Relaxed structures: P4/mbm V3B2(100) on I-42d CuBSe2(110)

4 cells of V3B2(100) on 2 of CuBSe2(110), with [001] along [1-11]; the film is strained by +3.5% and +1.5% in the plane and −0.7% along its normal. The learned potential PET-MAD placed the film on the substrate, for up to three pairs of terminations. DFT then relaxed up to 6 Å on each side of the interface, with the rest of the substrate held and the rest of the film rigid, and the same atoms of each slab alone.

The interface (52 B, 20 Cu, 40 Se and 48 V atoms), relaxed in r2SCAN+rVV10:
160
Lattice="6.0952 0 0 3.0293 11.7986 0 0 0 43.2" pbc="T T F"
Se 5.229 0.95 6.813
Se 3.696 6.85 6.813
Se 1.321 3.395 7.467
Se 5.883 9.294 7.467
Cu 1.894 5.713 7.744
Cu 6.456 11.612 7.744
B 5.563 2.562 7.812
B 4.03 8.461 7.812
Cu 5.966 0.221 8.977
Se 4.337 3.617 9.008
Cu 4.433 6.121 8.977
Se 2.804 9.516 9.008
B 2.36 2.938 9.187
B 6.922 8.837 9.187
Se 2.181 0.868 9.395
Se 6.743 6.767 9.395
Se 1.467 3.819 10.887
Se 6.029 9.718 10.887
Cu 5.363 2.962 11.069
B 7.603 5.894 11.067
Cu 3.83 8.861 11.069
B 6.07 11.793 11.067
Se 5.032 0.606 11.202
Se 3.5 6.506 11.202
Se 1.989 0.601 12.746
Se 6.551 6.501 12.746
B 0 0 12.918
Cu 2.281 2.95 12.918
B 4.562 5.899 12.918
Cu 6.843 8.849 12.918
Se 4.48 3.823 13.09
Se 2.947 9.722 13.09
Se 5.247 0.874 14.61
Se 3.714 6.773 14.61
Cu 3.048 0 14.782
B 5.329 2.95 14.782
Cu 1.515 5.899 14.782
B 3.796 8.849 14.782
Se 1.222 3.551 14.954
Se 5.785 9.45 14.954
Se 4.27 3.551 16.474
Se 2.737 9.45 16.474
Cu 0 0 16.646
B 2.281 2.95 16.646
Cu 4.562 5.899 16.646
B 6.843 8.849 16.646
Se 2.199 0.874 16.818
Se 6.762 6.773 16.818
Se 1.433 3.823 18.339
Se 5.995 9.722 18.339
B 3.048 0 18.511
Cu 5.329 2.95 18.511
B 1.515 5.899 18.511
Cu 3.796 8.849 18.511
Se 5.037 0.601 18.683
Se 3.503 6.501 18.683
Se 1.981 0.567 20.206
Se 6.575 6.476 20.216
Cu 2.292 2.917 20.349
B 4.592 5.825 20.339
B 6.061 0.022 20.394
Se 4.487 3.801 20.529
Cu 6.565 8.857 20.518
Se 2.8 9.707 20.514
B 4.163 8.758 21.614
Se 3.854 6.764 22.037
Se 5.302 0.915 22.109
B 5.505 3.055 22.144
Cu 1.617 5.774 22.209
Cu 6.148 11.692 22.201
Se 1.362 3.432 22.432
Se 5.644 9.398 22.616
Se 4.73 3.518 24.084
Cu 5.121 6.131 24.111
Se 8.246 10.125 24.162
Se 2.101 0.3 24.533
Se 1.701 6.372 24.601
Cu 0.69 2.338 24.745
V 6.445 4.872 25.876
V 3.399 5.017 25.867
B 8.105 9.112 25.895
B 2.004 3.296 25.981
V 6.685 10.914 25.966
V 3.496 10.954 25.973
B 6.625 8.82 26.737
B 3.45 2.924 26.759
B 6.613 2.87 26.791
B 3.464 8.766 26.752
V 2.02 1.215 27.01
V 4.986 6.977 26.994
V 1.996 7.091 27.009
V 5.067 1.098 27.088
V 5.013 4.093 27.814
V 5.043 9.965 27.775
V 1.965 4.137 27.948
V 8.101 10.023 27.923
B 3.494 5.773 28.126
B 6.532 5.77 28.108
B 3.532 11.677 28.16
B 6.558 11.675 28.151
V 3.537 2.142 28.817
V 6.547 2.133 28.839
V 3.53 8.033 28.822
V 6.533 8.035 28.79
B 3.517 4.476 29.468
B 6.53 4.473 29.47
B 3.533 10.368 29.472
B 6.544 10.367 29.466
V 2.004 0.251 29.839
V 5.026 6.143 29.841
V 1.976 6.164 29.836
V 5.052 0.245 29.857
V 1.988 3.209 30.638
V 5.036 3.2 30.633
V 5.032 9.102 30.627
V 8.079 9.104 30.627
B 0.473 1.512 31.023
B 3.515 1.515 31.016
B 3.506 7.41 31.017
B 6.551 7.417 31.007
V 3.51 5.122 31.653
V 6.558 5.122 31.653
V 3.501 11.022 31.653
V 6.549 11.022 31.653
B 3.515 2.828 32.258
B 6.562 2.828 32.258
B 3.506 8.727 32.258
B 6.553 8.727 32.258
V 1.994 1.115 32.659
V 5.042 1.115 32.659
V 1.985 7.014 32.659
V 5.032 7.014 32.659
V 1.988 4.101 33.431
V 5.036 4.101 33.431
V 5.027 10 33.431
V 8.075 10 33.431
B 3.511 5.772 33.892
B 6.558 5.772 33.892
B 3.501 11.671 33.892
B 6.549 11.671 33.892
V 3.516 2.171 34.412
V 6.564 2.171 34.412
V 3.507 8.07 34.412
V 6.555 8.07 34.412
B 3.512 4.409 35.108
B 6.559 4.409 35.108
B 3.503 10.308 35.108
B 6.55 10.308 35.108
V 1.996 0.235 35.524
V 5.043 0.235 35.524
V 1.986 6.134 35.524
V 5.034 6.134 35.524
V 1.991 3.049 36.181
V 5.038 3.049 36.181
V 5.029 8.948 36.181
V 8.077 8.948 36.181
B 0.469 1.55 36.409
B 3.516 1.55 36.409
B 3.507 7.449 36.409
B 6.555 7.449 36.409

The strained slab of P4/mbm V3B2(100) alone (32 B and 48 V atoms), relaxed in r2SCAN+rVV10:
80
Lattice="6.0952 0 0 3.0293 11.7986 0 0 0 24" pbc="T T F"
V 3.489 4.977 6.838
V 6.536 4.977 6.838
V 3.48 10.877 6.838
V 6.527 10.877 6.838
B 3.494 2.843 7.498
B 6.542 2.843 7.498
B 3.485 8.742 7.498
B 6.533 8.742 7.498
V 1.975 1.153 7.804
V 5.022 1.153 7.804
V 1.966 7.053 7.804
V 5.013 7.053 7.804
V 1.968 4.114 8.531
V 5.015 4.114 8.531
V 5.006 10.014 8.531
V 8.054 10.014 8.531
B 3.49 5.776 8.925
B 6.538 5.776 8.925
B 3.481 11.675 8.925
B 6.529 11.675 8.925
V 3.496 2.127 9.57
V 6.544 2.127 9.57
V 3.487 8.026 9.57
V 6.535 8.026 9.57
B 3.492 4.457 10.212
B 6.54 4.457 10.212
B 3.483 10.356 10.212
B 6.531 10.356 10.212
V 1.975 0.233 10.601
V 5.023 0.233 10.601
V 1.966 6.132 10.601
V 5.014 6.132 10.601
V 1.971 3.2 11.368
V 5.019 3.2 11.368
V 5.009 9.099 11.368
V 8.057 9.099 11.368
B 0.45 1.507 11.764
B 3.498 1.507 11.764
B 3.488 7.407 11.764
B 6.536 7.407 11.764
V 3.491 5.115 12.401
V 6.539 5.115 12.401
V 3.482 11.014 12.401
V 6.53 11.014 12.401
B 3.496 2.821 13.007
B 6.543 2.821 13.007
B 3.487 8.72 13.007
B 6.534 8.72 13.007
V 1.975 1.108 13.407
V 5.023 1.108 13.407
V 1.966 7.007 13.407
V 5.013 7.007 13.407
V 1.969 4.093 14.179
V 5.017 4.093 14.179
V 5.008 9.992 14.179
V 8.056 9.992 14.179
B 3.492 5.764 14.64
B 6.539 5.764 14.64
B 3.482 11.664 14.64
B 6.53 11.664 14.64
V 3.497 2.163 15.16
V 6.545 2.163 15.16
V 3.488 8.063 15.16
V 6.536 8.063 15.16
B 3.493 4.402 15.857
B 6.54 4.402 15.857
B 3.484 10.301 15.857
B 6.531 10.301 15.857
V 1.977 0.227 16.272
V 5.024 0.227 16.272
V 1.967 6.127 16.272
V 5.015 6.127 16.272
V 1.972 3.042 16.929
V 5.019 3.042 16.929
V 5.01 8.941 16.929
V 8.058 8.941 16.929
B 0.45 1.543 17.157
B 3.497 1.543 17.157
B 3.488 7.442 17.157
B 6.536 7.442 17.157

The interface (52 B, 20 Cu, 40 Se and 48 V atoms), relaxed in r2SCAN+rVV10:
160
Lattice="6.0952 0 0 3.0293 11.7986 0 0 0 43.2" pbc="T T F"
Se 5.229 0.95 7.052
Se 3.696 6.85 7.052
Se 1.321 3.395 7.706
Se 5.883 9.294 7.706
Cu 1.894 5.713 7.983
Cu 6.456 11.612 7.983
B 5.563 2.562 8.051
B 4.03 8.461 8.051
Cu 5.966 0.221 9.216
Se 4.337 3.617 9.247
Cu 4.433 6.121 9.216
Se 2.804 9.516 9.247
B 2.36 2.938 9.426
B 6.922 8.837 9.426
Se 2.181 0.868 9.634
Se 6.743 6.767 9.634
Se 1.467 3.819 11.126
Se 6.029 9.718 11.126
Cu 5.363 2.962 11.308
B 7.603 5.894 11.306
Cu 3.83 8.861 11.308
B 6.07 11.793 11.306
Se 5.032 0.606 11.441
Se 3.5 6.506 11.441
Se 1.989 0.601 12.985
Se 6.551 6.501 12.985
B 0 0 13.157
Cu 2.281 2.95 13.157
B 4.562 5.899 13.157
Cu 6.843 8.849 13.157
Se 4.48 3.823 13.329
Se 2.947 9.722 13.329
Se 5.247 0.874 14.849
Se 3.714 6.773 14.849
Cu 3.048 0 15.021
B 5.329 2.95 15.021
Cu 1.515 5.899 15.021
B 3.796 8.849 15.021
Se 1.222 3.551 15.193
Se 5.785 9.45 15.193
Se 4.27 3.551 16.714
Se 2.737 9.45 16.714
Cu 0 0 16.886
B 2.281 2.95 16.886
Cu 4.562 5.899 16.886
B 6.843 8.849 16.886
Se 2.199 0.874 17.058
Se 6.762 6.773 17.058
Se 1.433 3.823 18.578
Se 5.995 9.722 18.578
B 3.048 0 18.75
Cu 5.329 2.95 18.75
B 1.515 5.899 18.75
Cu 3.796 8.849 18.75
Se 5.037 0.601 18.922
Se 3.503 6.501 18.922
Se 1.952 0.622 20.441
Se 6.555 6.532 20.395
B 6.054 0.012 20.628
B 4.588 5.878 20.594
Cu 6.879 8.885 20.632
Cu 2.239 2.963 20.662
Se 4.439 3.823 20.779
Se 3.001 9.713 20.804
Cu 1.666 5.835 22.247
Se 5.177 0.874 22.287
Se 3.858 6.743 22.334
B 5.336 2.951 22.415
B 3.981 8.851 22.433
Cu 2.98 0.012 22.485
Se 1.144 3.593 22.703
Se 5.917 9.478 22.721
Se 2.906 9.387 24.205
Se 1.551 0.892 24.298
Se 4.36 3.337 24.3
Se 7.08 6.629 24.407
Cu 4.413 5.841 24.522
B 7.008 8.824 24.5
B 1.315 2.965 24.645
Cu 8.805 11.419 25.26
V 2.878 2.072 25.97
V 5.822 2.11 25.973
V 2.761 7.735 26.024
V 5.757 7.881 26.069
B 1.367 0.36 26.337
B 4.291 0.414 26.365
B 7.291 6.237 26.432
B 4.281 6.274 26.452
V 7.258 9.816 26.729
V 1.275 3.904 26.788
V 4.345 4.035 26.813
V 4.247 9.8 26.794
B 1.283 1.666 27.521
B 4.335 1.696 27.551
B 4.269 7.56 27.606
B 7.322 7.572 27.57
V 2.765 5.803 27.948
V 5.831 11.71 27.898
V 8.864 11.723 27.896
V 5.81 5.814 27.956
V 2.788 2.898 28.683
V 5.845 2.903 28.698
V 2.76 8.79 28.673
V 5.809 8.794 28.689
B 4.29 10.459 29.034
B 7.343 10.462 29.029
B 1.252 4.559 29.072
B 4.302 4.551 29.072
V 1.266 0.974 29.691
V 4.317 0.973 29.703
V 4.284 6.873 29.733
V 7.34 6.874 29.721
B 1.263 3.255 30.324
B 4.307 3.259 30.323
B 4.285 9.168 30.317
B 7.338 9.172 30.315
V 2.776 4.949 30.72
V 5.827 4.947 30.725
V 5.816 10.855 30.706
V 8.86 10.853 30.704
V 2.781 2.003 31.512
V 5.829 2.003 31.512
V 2.772 7.902 31.512
V 5.82 7.902 31.512
B 1.26 0.318 31.897
B 4.308 0.318 31.897
B 4.299 6.217 31.897
B 7.347 6.217 31.897
V 1.254 3.92 32.503
V 4.302 3.92 32.503
V 4.293 9.82 32.503
V 7.34 9.82 32.503
B 1.259 1.619 33.17
B 4.306 1.619 33.17
B 4.297 7.518 33.17
B 7.345 7.518 33.17
V 2.776 5.857 33.546
V 5.823 5.857 33.546
V 5.814 11.757 33.546
V 8.862 11.757 33.546
V 2.781 2.877 34.307
V 5.828 2.877 34.307
V 2.772 8.776 34.307
V 5.819 8.776 34.307
B 1.253 4.644 34.66
B 4.301 4.644 34.66
B 4.292 10.543 34.66
B 7.339 10.543 34.66
V 1.259 0.985 35.445
V 4.307 0.985 35.445
V 4.298 6.885 35.445
V 7.345 6.885 35.445
B 1.255 3.369 35.814
B 4.303 3.369 35.814
B 4.293 9.268 35.814
B 7.341 9.268 35.814
V 2.778 4.821 36.187
V 5.826 4.821 36.187
V 2.769 10.72 36.187
V 5.817 10.72 36.187

The strained slab of P4/mbm V3B2(100) alone (32 B and 48 V atoms), relaxed in r2SCAN+rVV10:
80
Lattice="6.0952 0 0 3.0293 11.7986 0 0 0 24" pbc="T T F"
V 2.766 1.93 6.914
V 5.813 1.93 6.914
V 2.756 7.829 6.914
V 5.804 7.829 6.914
B 1.243 0.457 7.274
B 4.291 0.457 7.274
B 4.282 6.356 7.274
B 7.329 6.357 7.275
V 1.238 3.944 7.671
V 4.286 3.945 7.671
V 4.277 9.844 7.671
V 7.324 9.844 7.671
B 1.242 1.723 8.465
B 4.289 1.723 8.465
B 4.28 7.622 8.465
B 7.328 7.623 8.465
V 2.76 5.833 8.789
V 5.807 5.833 8.789
V 5.798 11.732 8.789
V 8.846 11.732 8.789
V 2.764 2.922 9.574
V 5.812 2.922 9.573
V 2.755 8.821 9.573
V 5.802 8.821 9.573
B 1.238 4.569 9.942
B 4.285 4.569 9.942
B 4.276 10.468 9.942
B 7.324 10.468 9.942
V 1.243 0.979 10.599
V 4.29 0.979 10.599
V 4.281 6.878 10.599
V 7.329 6.878 10.599
B 1.24 3.28 11.211
B 4.287 3.28 11.211
B 4.278 9.179 11.211
B 7.326 9.179 11.211
V 2.761 4.971 11.598
V 5.808 4.971 11.598
V 5.799 10.87 11.598
V 8.847 10.87 11.598
V 2.765 2.017 12.402
V 5.813 2.017 12.402
V 2.756 7.916 12.402
V 5.804 7.916 12.402
B 1.244 0.331 12.787
B 4.292 0.331 12.787
B 4.283 6.231 12.787
B 7.33 6.231 12.787
V 1.238 3.934 13.392
V 4.286 3.934 13.392
V 4.277 9.833 13.392
V 7.324 9.833 13.392
B 1.243 1.632 14.06
B 4.29 1.632 14.06
B 4.281 7.531 14.06
B 7.329 7.531 14.06
V 2.759 5.871 14.435
V 5.807 5.871 14.435
V 5.798 11.77 14.435
V 8.845 11.77 14.435
V 2.764 2.89 15.196
V 5.812 2.89 15.196
V 2.755 8.789 15.196
V 5.803 8.789 15.196
B 1.237 4.658 15.549
B 4.285 4.658 15.549
B 4.276 10.557 15.549
B 7.323 10.557 15.549
V 1.243 0.999 16.334
V 4.29 0.999 16.334
V 4.281 6.898 16.334
V 7.329 6.898 16.334
B 1.239 3.382 16.703
B 4.286 3.382 16.703
B 4.277 9.281 16.703
B 7.325 9.281 16.703
V 2.762 4.835 17.076
V 5.81 4.835 17.076
V 5.801 10.734 17.076
V 8.848 10.734 17.076

The interface (52 B, 20 Cu, 40 Se and 48 V atoms), relaxed in r2SCAN+rVV10:
160
Lattice="6.0952 0 0 3.0293 11.7986 0 0 0 43.2" pbc="T T F"
Se 5.229 0.95 7.087
Se 3.696 6.85 7.087
Se 1.321 3.395 7.741
Se 5.883 9.294 7.741
Cu 1.894 5.713 8.018
Cu 6.456 11.612 8.018
B 5.563 2.562 8.086
B 4.03 8.461 8.086
Cu 5.966 0.221 9.251
Se 4.337 3.617 9.282
Cu 4.433 6.121 9.251
Se 2.804 9.516 9.282
B 2.36 2.938 9.462
B 6.922 8.837 9.462
Se 2.181 0.868 9.669
Se 6.743 6.767 9.669
Se 1.467 3.819 11.162
Se 6.029 9.718 11.162
Cu 5.363 2.962 11.343
B 7.603 5.894 11.341
Cu 3.83 8.861 11.343
B 6.07 11.793 11.341
Se 5.032 0.606 11.476
Se 3.5 6.506 11.476
Se 1.989 0.601 13.02
Se 6.551 6.501 13.02
B 0 0 13.192
Cu 2.281 2.95 13.192
B 4.562 5.899 13.192
Cu 6.843 8.849 13.192
Se 4.48 3.823 13.364
Se 2.947 9.722 13.364
Se 5.247 0.874 14.885
Se 3.714 6.773 14.885
Cu 3.048 0 15.057
B 5.329 2.95 15.057
Cu 1.515 5.899 15.057
B 3.796 8.849 15.057
Se 1.222 3.551 15.229
Se 5.785 9.45 15.229
Se 4.27 3.551 16.749
Se 2.737 9.45 16.749
Cu 0 0 16.921
B 2.281 2.95 16.921
Cu 4.562 5.899 16.921
B 6.843 8.849 16.921
Se 2.199 0.874 17.093
Se 6.762 6.773 17.093
Se 1.433 3.823 18.613
Se 5.995 9.722 18.613
B 3.048 0 18.785
Cu 5.329 2.95 18.785
B 1.515 5.899 18.785
Cu 3.796 8.849 18.785
Se 5.037 0.601 18.957
Se 3.503 6.501 18.957
Se 1.986 0.636 20.452
Cu 6.947 8.758 20.529
Se 6.554 6.435 20.554
B 3.048 11.795 20.646
Cu 2.244 2.972 20.696
B 4.512 5.886 20.688
Se 4.447 3.811 20.764
Se 2.97 9.734 20.767
Cu 6.201 11.736 22.322
Se 5.34 0.856 22.385
B 5.356 2.939 22.417
Se 3.675 6.821 22.436
B 3.913 8.896 22.377
Se 5.88 9.377 22.574
Se 1.169 3.435 22.783
Cu 7.548 5.846 22.761
Se 4.022 3.677 23.832
Se 3.1 9.78 24.088
B 6.085 9.757 24.518
B 1.39 2.7 24.75
Se 3.079 0.135 24.83
Cu 6.169 0.686 24.838
Se 6.228 6.238 24.876
Cu 3.057 6.437 25.003
B 2.934 2.889 25.483
B 6.143 2.715 25.735
B 3.086 8.498 25.691
B 6.133 8.673 25.774
V 4.633 4.432 26.036
V 4.595 10.187 26.02
V 7.628 10.196 26.004
V 1.47 4.411 26.092
V 1.633 1.359 26.669
V 4.584 1.356 26.767
V 4.641 7.277 26.805
V 7.617 7.294 26.821
B 3.074 11.536 27.122
B 3.085 5.608 27.165
B 6.113 5.601 27.335
B 6.126 11.444 27.289
V 3.099 3.33 27.709
V 6.107 3.347 27.786
V 3.077 9.225 27.787
V 6.129 9.209 27.827
B 6.141 1.043 28.346
B 3.094 1.037 28.368
B 3.083 6.937 28.39
B 6.124 6.943 28.447
V 1.569 5.25 28.824
V 4.587 5.261 28.84
V 4.583 11.144 28.797
V 7.663 11.148 28.804
V 1.566 2.271 29.55
V 4.609 2.269 29.568
V 4.596 8.178 29.595
V 7.652 8.179 29.594
B 3.082 3.957 29.962
B 6.133 3.967 29.984
B 3.077 9.873 29.982
B 6.123 9.88 29.993
V 3.093 0.388 30.589
V 6.141 0.382 30.589
V 3.083 6.281 30.605
V 6.131 6.276 30.619
B 3.088 2.666 31.231
B 6.135 2.666 31.231
B 3.078 8.565 31.231
B 6.126 8.565 31.231
V 1.561 4.361 31.616
V 4.609 4.361 31.616
V 4.6 10.26 31.616
V 7.647 10.26 31.616
V 1.566 1.407 32.4
V 4.614 1.407 32.4
V 4.605 7.306 32.4
V 7.652 7.306 32.4
B 3.083 5.627 32.793
B 6.131 5.627 32.793
B 3.074 11.526 32.793
B 6.122 11.526 32.793
V 3.088 3.308 33.42
V 6.136 3.308 33.42
V 3.079 9.208 33.42
V 6.126 9.208 33.42
B 3.09 1.063 34.093
B 6.138 1.063 34.093
B 3.081 6.963 34.093
B 6.128 6.963 34.093
V 1.561 5.29 34.459
V 4.609 5.29 34.459
V 4.599 11.189 34.459
V 7.647 11.189 34.459
V 1.567 2.338 35.183
V 4.614 2.338 35.183
V 4.605 8.238 35.183
V 7.653 8.238 35.183
B 3.086 3.982 35.488
B 6.134 3.982 35.488
B 3.077 9.881 35.488
B 6.125 9.881 35.488
V 0.044 0.159 36.156
V 3.092 0.159 36.156
V 3.083 6.058 36.156
V 6.13 6.058 36.156

The strained slab of P4/mbm V3B2(100) alone (32 B and 48 V atoms), relaxed in r2SCAN+rVV10:
80
Lattice="6.0952 0 0 3.0293 11.7986 0 0 0 24" pbc="T T F"
B 3.076 2.663 6.808
B 6.124 2.663 6.808
B 3.067 8.562 6.808
B 6.115 8.562 6.808
V 1.551 4.17 7.074
V 4.598 4.17 7.074
V 4.589 10.069 7.074
V 7.637 10.069 7.074
V 1.555 1.376 7.719
V 4.602 1.376 7.719
V 4.593 7.275 7.719
V 7.641 7.275 7.719
B 3.073 5.55 8.136
B 6.121 5.55 8.136
B 3.064 11.449 8.136
B 6.112 11.449 8.136
V 3.076 3.319 8.829
V 6.124 3.319 8.829
V 3.067 9.218 8.828
V 6.115 9.218 8.828
B 3.079 0.998 9.351
B 6.127 0.998 9.351
B 3.07 6.897 9.351
B 6.118 6.897 9.351
V 1.548 5.236 9.819
V 4.596 5.236 9.819
V 4.587 11.136 9.819
V 7.635 11.136 9.819
V 1.554 2.242 10.58
V 4.602 2.242 10.58
V 4.593 8.141 10.58
V 7.64 8.141 10.58
B 3.075 3.962 10.997
B 6.123 3.962 10.997
B 3.066 9.861 10.997
B 6.114 9.861 10.997
V 3.081 0.366 11.601
V 6.129 0.366 11.601
V 3.072 6.265 11.601
V 6.12 6.265 11.601
B 3.077 2.647 12.235
B 6.124 2.647 12.235
B 3.067 8.546 12.235
B 6.115 8.546 12.235
V 1.55 4.342 12.62
V 4.598 4.342 12.62
V 4.589 10.241 12.62
V 7.636 10.241 12.62
V 1.556 1.387 13.404
V 4.603 1.387 13.404
V 4.594 7.287 13.404
V 7.642 7.287 13.404
B 3.072 5.608 13.797
B 6.12 5.608 13.797
B 3.063 11.507 13.797
B 6.111 11.507 13.797
V 3.077 3.289 14.424
V 6.125 3.289 14.424
V 3.068 9.188 14.424
V 6.115 9.188 14.424
B 3.079 1.044 15.097
B 6.127 1.044 15.097
B 3.07 6.943 15.097
B 6.117 6.943 15.097
V 1.55 5.271 15.463
V 4.598 5.271 15.463
V 4.588 11.17 15.463
V 7.636 11.17 15.463
V 1.556 2.319 16.187
V 4.604 2.319 16.187
V 4.594 8.218 16.187
V 7.642 8.218 16.187
B 3.075 3.963 16.492
B 6.123 3.963 16.492
B 3.066 9.862 16.492
B 6.114 9.862 16.492
V 3.081 0.14 17.16
V 6.128 0.14 17.16
V 3.072 6.039 17.16
V 6.119 6.039 17.16
